Relaxed structures from a DFT study of these cases:
- tetrakis(dimethylamido)hafnium adsorbed on a full inhibitor layer of trimethoxy(propyl)silane (bound by Si(nPr)(OMe)3 → SiC5H13O2* + CH2O* + ½ H2; 2.0 per nm²), less one molecule per cell, on bare W(110)
- the reaction [CH2O]* + Hf(NMe2)4 → NMe2* + [CH2O]Hf(NMe2)3* (Hf(NMe2)4 = tetrakis(dimethylamido)hafnium) at a full inhibitor layer of trimethoxy(propyl)silane (bound by Si(nPr)(OMe)3 → SiC5H13O2* + CH2O* + ½ H2; 2.0 per nm²) on bare W(110)
- the reaction Hf(NMe2)4 → C8H23HfN4* + H* (by C-H scission; Hf(NMe2)4 = tetrakis(dimethylamido)hafnium) at a full inhibitor layer of trimethoxy(propyl)silane (bound by Si(nPr)(OMe)3 → SiC5H13O2* + CH2O* + ½ H2; 2.0 per nm²), less one molecule per cell, on bare W(110)
- the reaction Hf(NMe2)4 → Hf(NMe2)3* + NMe2* (Hf(NMe2)4 = tetrakis(dimethylamido)hafnium) at a full inhibitor layer of trimethoxy(propyl)silane (bound by Si(nPr)(OMe)3 → SiC5H13O2* + CH2O* + ½ H2; 2.0 per nm²) on bare W(110)
- the reaction Hf(NMe2)4 → C8H23HfN4* + H* (by C-H scission; Hf(NMe2)4 = tetrakis(dimethylamido)hafnium) at a full inhibitor layer of trimethoxy(propyl)silane (bound by Si(nPr)(OMe)3 → SiC5H13O2* + CH2O* + ½ H2; 2.0 per nm²) on bare W(110)
- tetrakis(dimethylamido)hafnium adsorbed on a full inhibitor layer of trimethoxy(propyl)silane (bound by Si(nPr)(OMe)3 → SiC5H13O2* + CH2O* + ½ H2; 2.0 per nm²) on bare W(110)

They can include metastable forms and reference structures, such as a clean host or a free molecule. Learned potentials proposed many of the starting structures, and made any amorphous part.

A slab (C18H45O9Si3W84), relaxed in r2SCAN+rVV10 with the first 42 atoms held:
159
Lattice="12.9382 0 0 -5.9863 11.47 0 0 0 27.5" pbc="T T F"
W 3.862 0.273 6
W 11.586 0.819 6
W 6.373 1.365 6
W 1.159 1.912 6
W 8.883 2.458 6
W 3.669 3.004 6
W -1.545 3.55 6
W 6.179 4.096 6
W 0.965 4.643 6
W 8.69 5.189 6
W 3.476 5.735 6
W -1.738 6.281 6
W 5.986 6.827 6
W 0.772 7.374 6
W 8.497 7.92 6
W 3.283 8.466 6
W -1.931 9.012 6
W 5.793 9.558 6
W 0.579 10.104 6
W -4.635 10.651 6
W 3.09 11.197 6
W 0 0 8.235
W 7.724 0.546 8.235
W 2.51 1.092 8.235
W 10.235 1.639 8.235
W 5.021 2.185 8.235
W -0.193 2.731 8.235
W 7.531 3.277 8.235
W 2.317 3.823 8.235
W 10.042 4.37 8.235
W 4.828 4.916 8.235
W -0.386 5.462 8.235
W 7.338 6.008 8.235
W 2.124 6.554 8.235
W -3.09 7.101 8.235
W 4.635 7.647 8.235
W -0.579 8.193 8.235
W 7.145 8.739 8.235
W 1.931 9.285 8.235
W -3.283 9.832 8.235
W 4.441 10.378 8.235
W -0.772 10.924 8.235
W 11.603 0.808 10.449
W 5.989 6.811 10.443
W -4.613 10.623 10.421
W 3.876 0.279 10.469
W 6.38 1.372 10.471
W 1.159 1.925 10.473
W 8.875 2.467 10.472
W 3.674 3.027 10.471
W -1.551 3.53 10.49
W 6.169 4.081 10.468
W 0.964 4.649 10.472
W 8.701 5.195 10.487
W 3.464 5.742 10.486
W -1.739 6.285 10.473
W 0.792 7.379 10.459
W 8.509 7.92 10.502
W 3.274 8.472 10.479
W -1.932 8.998 10.494
W 5.794 9.561 10.475
W 0.58 10.111 10.475
W 3.093 11.2 10.492
W 2.483 1.121 12.534
W 7.727 0.522 12.63
W 7.495 3.291 12.647
W -0.423 5.457 12.613
W 7.25 6.012 12.588
W -0.585 8.151 12.63
W -0.752 10.99 12.649
W -5.909 11.391 12.585
W 10.207 1.603 12.701
W 4.985 2.179 12.713
W -0.224 2.754 12.66
W 2.275 3.818 12.733
W 10.051 4.418 12.671
W 4.778 4.934 12.717
W 2.086 6.529 12.701
W 4.625 7.688 12.65
W 7.198 8.732 12.661
W 1.941 9.324 12.693
W -3.242 9.87 12.682
W 4.514 10.4 12.698
W -3.095 7.1 12.877
O 11.647 1.82 14.317
O -1.911 10.319 14.325
C 11.748 0.389 14.352
C 7.954 7.186 14.382
C -1.824 8.919 14.389
H -0.7 8.638 14.546
H 12.849 0.148 14.608
H 7.241 6.365 14.687
Si 9.219 2.545 14.822
O 9.244 6.916 14.795
Si 3.481 7.895 14.829
H 7.539 8.124 14.841
O 4.773 2.334 14.906
O 7.614 3.11 14.936
O 2.387 3.625 14.922
O 9.988 4.082 14.896
O 2.362 9.234 14.869
Si 4.096 3.926 14.952
O 2.309 6.622 14.961
H 5.217 11.45 15.202
H -2.352 8.518 15.252
H 5.92 0.735 15.427
H 6.475 4.718 15.437
H 0.656 2.679 15.478
H 2.117 1.69 15.645
H -1.003 4.173 15.575
H 0.434 7.231 15.616
C 1.707 2.701 15.767
C -1.994 4.558 15.834
H -1.995 5.647 15.782
H 1.806 10.947 15.846
C 5.14 1.352 15.874
C 7.273 4.128 15.883
H 0.857 5.527 15.881
C 1.241 6.549 15.897
H 5.77 9.468 15.937
H 0.625 9.626 15.923
C 1.692 9.864 15.949
H 4.282 0.719 16.109
H 8.127 4.78 16.08
H 9.568 0.609 16.233
C 9.614 1.678 16.466
H 5.044 7.168 16.527
C 4.327 7.993 16.522
H 10.668 1.871 16.696
H 5.514 1.838 16.773
H 1.803 3.026 16.806
H 6.927 3.662 16.805
H 10.669 4.234 16.842
C 4.201 4.555 16.76
H 3.294 5.17 16.812
H 5.019 5.271 16.844
C 5.097 9.285 16.783
H 4.409 10.138 16.816
H 1.606 6.793 16.9
H 2.121 9.534 16.899
H 3.634 7.789 17.351
H 7.707 1.735 17.477
C 8.761 1.912 17.714
H 3.623 2.763 17.887
H 8.83 2.956 18.038
C 4.239 3.659 18.007
H 6.634 8.429 18.044
C 5.903 9.241 18.075
H 5.258 3.296 18.173
H 6.446 10.175 18.245
H 3.084 11.415 18.568
C 9.175 0.994 18.859
H 5.253 9.067 18.937
H 10.222 1.152 19.128
H 2.751 4.749 19.149
C 3.788 4.42 19.25
H 4.401 5.313 19.398
H 8.568 1.157 19.752
H 3.86 3.807 20.151

A slab (C26H69HfN4O9Si3W84), relaxed in r2SCAN+rVV10 with the first 42 atoms held:
196
Lattice="12.9382 0 0 -5.9863 11.47 0 0 0 30" pbc="T T F"
W 3.862 0.273 6
W 11.586 0.819 6
W 6.373 1.365 6
W 1.159 1.912 6
W 8.883 2.458 6
W 3.669 3.004 6
W -1.545 3.55 6
W 6.179 4.096 6
W 0.965 4.643 6
W 8.69 5.189 6
W 3.476 5.735 6
W -1.738 6.281 6
W 5.986 6.827 6
W 0.772 7.374 6
W 8.497 7.92 6
W 3.283 8.466 6
W -1.931 9.012 6
W 5.793 9.558 6
W 0.579 10.104 6
W -4.635 10.651 6
W 3.09 11.197 6
W 0 0 8.235
W 7.724 0.546 8.235
W 2.51 1.092 8.235
W 10.235 1.639 8.235
W 5.021 2.185 8.235
W -0.193 2.731 8.235
W 7.531 3.277 8.235
W 2.317 3.823 8.235
W 10.042 4.37 8.235
W 4.828 4.916 8.235
W -0.386 5.462 8.235
W 7.338 6.008 8.235
W 2.124 6.554 8.235
W -3.09 7.101 8.235
W 4.635 7.647 8.235
W -0.579 8.193 8.235
W 7.145 8.739 8.235
W 1.931 9.285 8.235
W -3.283 9.832 8.235
W 4.441 10.378 8.235
W -0.772 10.924 8.235
W 11.586 0.805 10.445
W 0.81 7.373 10.442
W -1.913 8.996 10.448
W -4.622 10.621 10.432
W 3.873 0.256 10.479
W 6.367 1.369 10.475
W 1.145 1.904 10.472
W 8.862 2.479 10.464
W 3.669 3.015 10.477
W -1.558 3.524 10.485
W 6.17 4.101 10.481
W 0.965 4.64 10.468
W 8.691 5.186 10.474
W 3.474 5.737 10.481
W -1.745 6.271 10.467
W 6.003 6.814 10.465
W 8.505 7.924 10.503
W 3.284 8.472 10.478
W 5.797 9.574 10.51
W 0.573 10.119 10.468
W 3.087 11.204 10.491
W 2.521 1.141 12.519
W 7.701 0.535 12.626
W 10.126 1.651 12.636
W -0.247 2.721 12.644
W 7.494 3.316 12.644
W -0.404 5.412 12.588
W -0.514 8.144 12.55
W 5.012 2.156 12.716
W 2.265 3.819 12.719
W 10.044 4.458 12.7
W 4.773 4.921 12.712
W 7.316 6.045 12.694
W 2.089 6.531 12.696
W -3.025 7.156 12.68
W 4.588 7.675 12.666
W 7.167 8.615 12.728
W 1.926 9.325 12.671
W -3.315 9.862 12.73
W 4.521 10.371 12.715
W -0.78 10.933 12.67
W -5.896 11.325 12.697
O 11.581 1.763 14.253
C -1.841 8.476 14.316
O -1.902 9.921 14.303
N -4.459 10.917 14.344
C 11.735 0.328 14.406
H 2.564 1.379 14.549
H -0.739 8.228 14.549
H 6.853 5.984 14.646
H 4.72 11.367 14.634
Si 9.287 2.537 14.831
C 7.133 7.081 14.787
Si 3.427 7.936 14.83
O 2.29 9.281 14.813
O 4.8 2.333 14.945
O 7.652 3.022 14.915
O 2.397 3.557 14.9
Si 4.093 3.919 14.929
O 9.958 4.126 14.897
O 2.221 6.675 14.953
H 7.397 9.215 14.968
C 2.166 0.513 15.113
H 6.169 7.46 15.141
H -2.359 8.065 15.191
H 12.259 0.145 15.351
H -1.03 4.497 15.424
C -4.866 9.972 15.369
H 0.526 3.01 15.506
H 6.376 4.487 15.491
H 0.325 6.133 15.495
H 4.994 0.391 15.574
H 1.991 11.139 15.628
H 3.007 0.109 15.683
H 0.586 10.061 15.652
H 1.433 0.943 15.802
C -2.043 4.682 15.797
H -2.215 5.76 15.847
C 1.116 6.805 15.828
H 0.72 7.82 15.815
H -3.97 9.476 15.776
C 1.67 10.103 15.788
C 5.253 1.394 15.917
C 1.428 3.456 15.931
C 7.211 3.938 15.912
O 8.057 7.149 15.858
H 6.34 1.455 15.999
H 8.001 4.646 16.171
H -5.383 10.47 16.2
H 1.189 4.437 16.338
H 9.645 0.735 16.5
C 9.765 1.821 16.538
H 5.731 9.374 16.508
H 4.227 10.247 16.482
H 10.849 1.973 16.612
C 4.016 8.094 16.629
H 1.798 2.821 16.738
C 4.139 4.64 16.692
H 3.273 5.31 16.659
H 6.885 3.391 16.795
H -2.162 4.24 16.788
H 4.99 5.318 16.763
H 1.427 6.558 16.85
H 1.941 9.779 16.796
H 4.787 1.591 16.883
H 4.67 7.257 16.884
C 4.733 9.399 16.952
H -0.429 8.676 17.198
H -1.914 9.603 17.182
H 3.138 7.984 17.284
H -3.682 10.772 17.641
H -0.525 6.226 17.697
Hf 8.76 7.596 17.654
C -1.373 8.828 17.733
H 8.054 2.012 17.849
C 9.101 2.332 17.822
H 3.456 2.907 17.849
H 9.078 3.427 17.844
N -2.137 7.599 17.815
C 4.06 3.81 17.982
H 6.496 5.439 17.983
H 5.058 3.454 18.255
C -1.341 6.525 18.369
C 4.844 9.643 18.448
H -1.951 5.64 18.553
C -4.223 10.637 18.576
H -5.059 11.357 18.583
H -1.125 9.229 18.729
N -4.691 9.276 18.747
H 5.438 10.532 18.672
H 2.426 4.874 18.919
C 7.027 5.321 18.928
N 8.211 6.144 18.948
H 5.317 8.791 18.938
H 3.854 9.772 18.897
H 9.806 0.739 19.115
C 9.804 1.83 19.078
H 10.847 2.16 19.096
H 7.266 4.254 19.055
C 3.469 4.621 19.131
H 4.008 5.563 19.26
H -0.881 6.818 19.326
H -3.544 10.928 19.392
H 6.336 5.597 19.739
H 9.32 2.198 19.986
H 3.497 4.077 20.078
C 7.699 9.152 20.09
C 8.904 6.033 20.22
H 7.225 8.182 20.239
H -3.212 6.749 20.285
H 6.942 9.924 20.284
H 9.32 5.025 20.363
H -4.457 9.273 20.855
H 8.225 6.23 21.061

A slab (C26H69HfN4O9Si3W84), relaxed in r2SCAN+rVV10 with the first 42 atoms held:
196
Lattice="12.9382 0 0 -5.9863 11.47 0 0 0 30" pbc="T T F"
W 3.862 0.273 6
W 11.586 0.819 6
W 6.373 1.365 6
W 1.159 1.912 6
W 8.883 2.458 6
W 3.669 3.004 6
W -1.545 3.55 6
W 6.179 4.096 6
W 0.965 4.643 6
W 8.69 5.189 6
W 3.476 5.735 6
W -1.738 6.281 6
W 5.986 6.827 6
W 0.772 7.374 6
W 8.497 7.92 6
W 3.283 8.466 6
W -1.931 9.012 6
W 5.793 9.558 6
W 0.579 10.104 6
W -4.635 10.651 6
W 3.09 11.197 6
W 0 0 8.235
W 7.724 0.546 8.235
W 2.51 1.092 8.235
W 10.235 1.639 8.235
W 5.021 2.185 8.235
W -0.193 2.731 8.235
W 7.531 3.277 8.235
W 2.317 3.823 8.235
W 10.042 4.37 8.235
W 4.828 4.916 8.235
W -0.386 5.462 8.235
W 7.338 6.008 8.235
W 2.124 6.554 8.235
W -3.09 7.101 8.235
W 4.635 7.647 8.235
W -0.579 8.193 8.235
W 7.145 8.739 8.235
W 1.931 9.285 8.235
W -3.283 9.832 8.235
W 4.441 10.378 8.235
W -0.772 10.924 8.235
W 11.586 0.804 10.439
W 0.81 7.374 10.441
W -1.913 8.998 10.446
W -4.62 10.622 10.432
W 3.874 0.257 10.481
W 6.368 1.37 10.477
W 1.144 1.903 10.474
W 8.862 2.48 10.463
W 3.669 3.015 10.477
W -1.555 3.525 10.486
W 6.172 4.101 10.481
W 0.965 4.638 10.47
W 8.692 5.185 10.474
W 3.473 5.737 10.479
W -1.746 6.271 10.465
W 6.001 6.814 10.465
W 8.504 7.922 10.504
W 3.283 8.473 10.478
W 5.797 9.571 10.509
W 0.572 10.12 10.467
W 3.086 11.203 10.489
W 2.522 1.148 12.522
W -0.521 8.146 12.546
W 7.705 0.531 12.627
W 10.145 1.642 12.622
W 7.5 3.323 12.647
W -0.401 5.414 12.586
W 5.013 2.158 12.717
W -0.246 2.722 12.657
W 2.266 3.815 12.722
W 10.059 4.454 12.7
W 4.778 4.924 12.698
W 7.315 6.044 12.709
W 2.094 6.532 12.691
W -3.033 7.155 12.677
W 4.579 7.682 12.677
W 7.157 8.618 12.71
W 1.925 9.325 12.673
W -3.318 9.861 12.738
W 4.514 10.371 12.717
W -0.782 10.937 12.671
W -5.9 11.334 12.697
O 11.534 1.76 14.294
C -1.856 8.494 14.312
O -1.909 9.937 14.312
C 11.725 0.327 14.4
N -4.494 10.867 14.35
H -0.749 8.24 14.532
H 2.605 1.292 14.567
H 4.713 11.329 14.598
H 6.793 5.898 14.655
Si 9.319 2.506 14.817
C 7.135 6.989 14.787
O 2.249 9.241 14.81
O 4.805 2.361 14.945
O 7.686 3.032 14.878
O 2.418 3.595 14.909
Si 4.115 3.953 14.915
O 10.026 4.073 14.901
O 2.227 6.649 14.946
Si 3.419 7.933 14.853
H 7.303 9.193 14.983
C 2.106 0.473 15.127
H 6.197 7.423 15.148
H -2.364 8.079 15.191
H 12.231 0.126 15.35
C -4.936 9.933 15.377
H 0.478 3.415 15.473
H -1.998 5.803 15.452
H 0.373 5.975 15.484
H 0.506 10.03 15.541
H 4.953 0.417 15.574
H 1.333 0.953 15.734
H 0.622 7.708 15.726
H 2.886 0.069 15.781
H 6.334 4.217 15.832
C 1.097 6.73 15.795
O 8.088 7.044 15.824
H -4.055 9.418 15.791
C 1.569 10.009 15.789
H 1.95 11.033 15.764
C 5.205 1.417 15.932
C 1.458 3.516 15.946
C -2.255 4.839 15.893
C 7.343 3.859 15.978
H 8.009 4.72 16.045
H 6.287 1.47 16.066
H -1.346 4.338 16.233
H -5.442 10.444 16.204
H 9.921 0.661 16.322
H 4.199 10.239 16.355
C 9.46 1.633 16.51
H 1.647 2.651 16.583
H 1.475 4.41 16.57
H 3.343 5.402 16.618
C 4.186 4.706 16.667
H 10.018 4.998 16.747
H 5.054 5.365 16.747
C 3.98 8.1 16.677
H 8.416 1.401 16.752
H -0.869 2.343 16.77
H 1.404 6.555 16.833
H 1.721 9.579 16.78
H 4.697 1.613 16.876
H 7.395 3.274 16.899
H 4.747 7.353 16.89
H -1.932 9.605 16.977
H -0.45 8.684 17.12
C 4.471 9.492 17.105
H 5.566 9.499 17.14
H 3.124 7.81 17.302
Hf 8.74 7.519 17.627
C -1.403 8.894 17.618
C 11.65 2.018 17.724
H 11.882 0.952 17.821
C 10.142 2.229 17.751
H 3.37 3.043 17.824
H -0.509 6.354 17.812
N -2.163 7.678 17.819
H -3.595 10.608 17.846
H 9.906 3.29 17.867
C 4.06 3.882 17.954
H 6.633 5.065 18.049
H 5.026 3.433 18.205
H 2.831 10.044 18.424
H -0.779 2.548 18.533
C -1.346 6.663 18.455
C 3.917 9.928 18.459
H -5.117 11.27 18.451
H 9.736 1.741 18.645
N 8.002 9.164 18.605
H -1.168 9.398 18.57
C -4.355 10.491 18.618
H -1.929 5.768 18.682
H 4.336 10.884 18.782
H 2.552 5.095 18.927
N 8.223 6.078 18.949
C 7.195 5.069 18.982
H 7.607 4.061 19.141
C 3.569 4.738 19.119
H 4.201 5.621 19.246
H 4.139 9.185 19.228
H -0.91 7.025 19.4
H 6.492 8.106 19.633
H 6.286 9.863 19.615
H -3.879 10.711 19.586
C 7.028 9.057 19.678
H 6.483 5.259 19.798
H 3.559 4.185 20.061
C 8.848 6.227 20.254
H -3.379 7.059 20.259
H 9.396 5.32 20.547
H 7.504 9.135 20.668
H 8.097 6.429 21.03

A slab (C20H54HfN4O6Si2W84), relaxed in r2SCAN+rVV10 with the first 42 atoms held:
171
Lattice="12.9382 0 0 -5.9863 11.47 0 0 0 27.5" pbc="T T F"
W 3.862 0.273 6
W 11.586 0.819 6
W 6.373 1.365 6
W 1.159 1.912 6
W 8.883 2.458 6
W 3.669 3.004 6
W -1.545 3.55 6
W 6.179 4.096 6
W 0.965 4.643 6
W 8.69 5.189 6
W 3.476 5.735 6
W -1.738 6.281 6
W 5.986 6.827 6
W 0.772 7.374 6
W 8.497 7.92 6
W 3.283 8.466 6
W -1.931 9.012 6
W 5.793 9.558 6
W 0.579 10.104 6
W -4.635 10.651 6
W 3.09 11.197 6
W 0 0 8.235
W 7.724 0.546 8.235
W 2.51 1.092 8.235
W 10.235 1.639 8.235
W 5.021 2.185 8.235
W -0.193 2.731 8.235
W 7.531 3.277 8.235
W 2.317 3.823 8.235
W 10.042 4.37 8.235
W 4.828 4.916 8.235
W -0.386 5.462 8.235
W 7.338 6.008 8.235
W 2.124 6.554 8.235
W -3.09 7.101 8.235
W 4.635 7.647 8.235
W -0.579 8.193 8.235
W 7.145 8.739 8.235
W 1.931 9.285 8.235
W -3.283 9.832 8.235
W 4.441 10.378 8.235
W -0.772 10.924 8.235
W 6.009 6.82 10.445
W 3.863 0.278 10.498
W 11.574 0.816 10.464
W 6.371 1.354 10.468
W 1.159 1.924 10.465
W 8.89 2.466 10.476
W 3.678 2.994 10.479
W -1.549 3.543 10.469
W 6.183 4.102 10.485
W 0.964 4.665 10.45
W 8.701 5.197 10.495
W 3.486 5.734 10.489
W -1.749 6.271 10.484
W 0.803 7.371 10.454
W 8.495 7.91 10.487
W 3.269 8.458 10.478
W -1.943 9.006 10.47
W 5.785 9.555 10.461
W 0.562 10.108 10.475
W -4.651 10.659 10.453
W 3.083 11.19 10.473
W 7.706 0.563 12.606
W -0.179 2.71 12.583
W 7.543 3.259 12.597
W 4.838 4.93 12.64
W -0.354 5.422 12.594
W -0.546 8.137 12.592
W 7.181 8.754 12.64
W 4.463 10.39 12.629
W 6.934 11.454 12.6
W 2.443 1.09 12.698
W 10.227 1.604 12.66
W 5.03 2.176 12.724
W 2.347 3.83 12.672
W 10.066 4.36 12.73
W 7.353 5.984 12.727
W -3.057 7.157 12.725
W 4.594 7.677 12.652
W 1.907 9.316 12.674
W -3.324 9.834 12.654
W -0.804 10.932 12.665
W 2.144 6.514 12.758
C -1.954 8.57 14.332
O -2.061 10.017 14.295
O 8.453 6.548 14.535
C 7.321 7.424 14.49
H -0.836 8.364 14.564
H 7.648 8.499 14.673
H 10.748 2.139 14.758
Si 3.054 2.771 14.823
Si 3.497 8.049 14.839
O 2.281 9.307 14.814
O 2.504 1.101 14.928
O 4.735 2.341 14.919
H -0.584 4.14 15.032
N 10.212 4.203 15.029
O 2.39 6.724 15.027
H -1.296 5.746 15.24
H -2.455 8.167 15.218
H 6.515 4.258 15.32
H 6.603 7.14 15.256
H 9.072 2.438 15.358
C 10.102 2.792 15.417
H -4.835 11.126 15.441
H 0.504 1.311 15.485
C -1.421 4.688 15.503
H 4.862 0.382 15.607
C 1.384 0.691 15.708
H 6.347 1.372 15.706
H 0.586 7.5 15.701
H 0.541 9.985 15.668
H 1.922 11.106 15.74
C 5.264 1.372 15.835
C 1.62 10.056 15.825
H 4.265 11.021 15.783
H 6.046 9.32 15.881
H 5.2 5.225 15.967
H 0.855 5.761 15.961
C 1.326 6.741 15.969
C 6.107 4.661 16.256
H 10.492 2.617 16.427
H 1.456 3.548 16.434
H 2.833 4.607 16.355
C 2.556 3.553 16.472
Hf 9.06 5.489 16.48
C 4.299 8.239 16.547
H -1.309 4.559 16.595
H 4.793 7.273 16.709
C 5.331 9.364 16.708
C 4.738 10.767 16.738
H 1.629 0.756 16.771
H 1.888 9.676 16.812
H 11.504 0.043 16.914
H 5.004 1.653 16.857
H 5.777 3.811 16.868
H -3.603 9.212 16.885
N 7.082 5.458 16.954
H 1.718 6.944 16.971
H 8.003 8.073 17.119
N -3.013 7.199 17.196
H -1.301 8.436 17.19
H 3.543 8.315 17.341
H -0.983 6.714 17.45
C -3.918 8.313 17.439
H 3.992 10.873 17.531
H 5.903 9.197 17.629
H 7.771 3.03 17.697
C -1.686 7.519 17.667
C 3.007 3.07 17.853
H 2.826 1.997 17.977
H 4.086 3.211 17.962
N 9.487 4.2 18.05
H 9.19 2.102 18.203
C 8.651 3.054 18.344
C 6.671 5.782 18.304
H 5.781 6.429 18.323
H -3.957 8.581 18.506
H -1.648 3.328 18.761
H -1.701 5.101 18.797
H 7.469 6.3 18.841
H -1.673 7.693 18.754
H 1.216 3.706 18.9
C 10.634 4.202 18.928
H 2.509 4.906 18.885
H 6.426 4.873 18.876
C 2.3 3.836 18.967
H 8.302 3.068 19.388
H 2.618 3.505 19.958
H 10.328 4.163 19.985

A slab (C20H54HfN4O6Si2W84), relaxed in r2SCAN+rVV10 with the first 42 atoms held:
171
Lattice="12.9382 0 0 -5.9863 11.47 0 0 0 27.5" pbc="T T F"
W 3.862 0.273 6
W 11.586 0.819 6
W 6.373 1.365 6
W 1.159 1.912 6
W 8.883 2.458 6
W 3.669 3.004 6
W -1.545 3.55 6
W 6.179 4.096 6
W 0.965 4.643 6
W 8.69 5.189 6
W 3.476 5.735 6
W -1.738 6.281 6
W 5.986 6.827 6
W 0.772 7.374 6
W 8.497 7.92 6
W 3.283 8.466 6
W -1.931 9.012 6
W 5.793 9.558 6
W 0.579 10.104 6
W -4.635 10.651 6
W 3.09 11.197 6
W 0 0 8.235
W 7.724 0.546 8.235
W 2.51 1.092 8.235
W 10.235 1.639 8.235
W 5.021 2.185 8.235
W -0.193 2.731 8.235
W 7.531 3.277 8.235
W 2.317 3.823 8.235
W 10.042 4.37 8.235
W 4.828 4.916 8.235
W -0.386 5.462 8.235
W 7.338 6.008 8.235
W 2.124 6.554 8.235
W -3.09 7.101 8.235
W 4.635 7.647 8.235
W -0.579 8.193 8.235
W 7.145 8.739 8.235
W 1.931 9.285 8.235
W -3.283 9.832 8.235
W 4.441 10.378 8.235
W -0.772 10.924 8.235
W 6.01 6.819 10.443
W 3.863 0.278 10.497
W 11.574 0.816 10.465
W 6.371 1.353 10.468
W 1.158 1.924 10.464
W 8.89 2.466 10.477
W 3.677 2.994 10.479
W -1.549 3.544 10.469
W 6.183 4.101 10.485
W 0.964 4.665 10.451
W 8.701 5.196 10.495
W 3.485 5.733 10.489
W -1.75 6.271 10.486
W 0.803 7.371 10.455
W 8.495 7.91 10.485
W 3.269 8.458 10.476
W -1.942 9.006 10.471
W 5.786 9.555 10.46
W 0.562 10.107 10.475
W -4.65 10.66 10.452
W 3.083 11.19 10.474
W 7.706 0.561 12.608
W -0.182 2.711 12.585
W 7.542 3.259 12.598
W 4.837 4.929 12.64
W -0.354 5.422 12.595
W 4.597 7.673 12.645
W -0.545 8.137 12.594
W 7.181 8.757 12.633
W 4.463 10.389 12.626
W 6.933 11.456 12.599
W 2.442 1.089 12.696
W 10.226 1.607 12.66
W 5.028 2.176 12.724
W 2.345 3.828 12.671
W 10.064 4.363 12.736
W 7.355 5.985 12.726
W -3.059 7.158 12.722
W 1.909 9.312 12.676
W -3.321 9.834 12.653
W -0.802 10.933 12.668
W 2.143 6.515 12.756
C -1.954 8.576 14.332
O -2.06 10.022 14.296
O 8.41 6.554 14.545
C 7.285 7.438 14.485
H -0.836 8.372 14.567
H 7.618 8.513 14.669
H 10.72 2.156 14.774
Si 3.04 2.767 14.824
Si 3.512 8.029 14.833
O 2.311 9.304 14.812
O 2.503 1.092 14.924
O 4.724 2.353 14.921
N 10.196 4.224 15.035
O 2.395 6.723 15.042
H -0.602 4.14 15.064
H -1.298 5.755 15.242
H 6.556 7.162 15.243
H -2.461 8.17 15.214
H 6.368 4.397 15.312
H 9.046 2.466 15.366
C 10.078 2.814 15.429
H -4.805 11.093 15.44
H 0.506 1.267 15.501
C -1.437 4.703 15.518
H 4.882 0.4 15.619
H 2.12 11.172 15.649
C 1.398 0.66 15.711
H 6.348 1.418 15.728
H 0.618 7.557 15.72
H 0.678 10.13 15.738
C 5.262 1.399 15.846
H 5.924 9.619 15.837
C 1.768 10.147 15.818
H 0.832 5.809 15.98
C 1.333 6.775 15.986
H 5.101 5.317 16.123
H 4.463 10.485 16.186
C 6.027 4.739 16.297
H 10.462 2.643 16.442
H 1.413 3.512 16.417
H 2.769 4.597 16.356
C 2.512 3.538 16.47
Hf 9.028 5.508 16.483
C 4.328 8.338 16.514
H -1.338 4.587 16.612
C 5.095 9.666 16.552
H 5.018 7.513 16.722
H 1.654 0.722 16.772
H 2.08 9.806 16.807
H 4.986 1.679 16.863
H 5.742 3.849 16.877
H -3.624 9.238 16.86
N 7.049 5.498 16.971
H 1.734 6.965 16.987
H 7.973 8.106 17.094
N -3.049 7.224 17.19
H -1.334 8.456 17.191
H 3.584 8.313 17.322
C -3.949 8.345 17.419
H -1.02 6.735 17.457
H 7.74 3.053 17.699
C -1.723 7.541 17.668
C 2.957 3.063 17.856
C 5.62 10.019 17.939
H 6.205 10.943 17.924
H 2.802 1.986 17.975
H 4.03 3.232 17.977
N 9.454 4.223 18.057
H 9.157 2.123 18.207
C 8.619 3.076 18.348
C 6.677 5.809 18.337
H 6.257 9.222 18.332
H 5.776 6.437 18.382
H -3.994 8.621 18.484
H 4.797 10.157 18.646
H -1.691 3.357 18.803
H -1.741 5.13 18.813
H -1.716 7.718 18.755
H 1.136 3.639 18.888
C 10.59 4.234 18.95
H 2.388 4.882 18.883
H 6.466 4.895 18.914
H 7.481 6.342 18.852
C 2.215 3.806 18.963
H 8.269 3.087 19.392
H 2.537 3.485 19.956
H 10.27 4.212 20.003
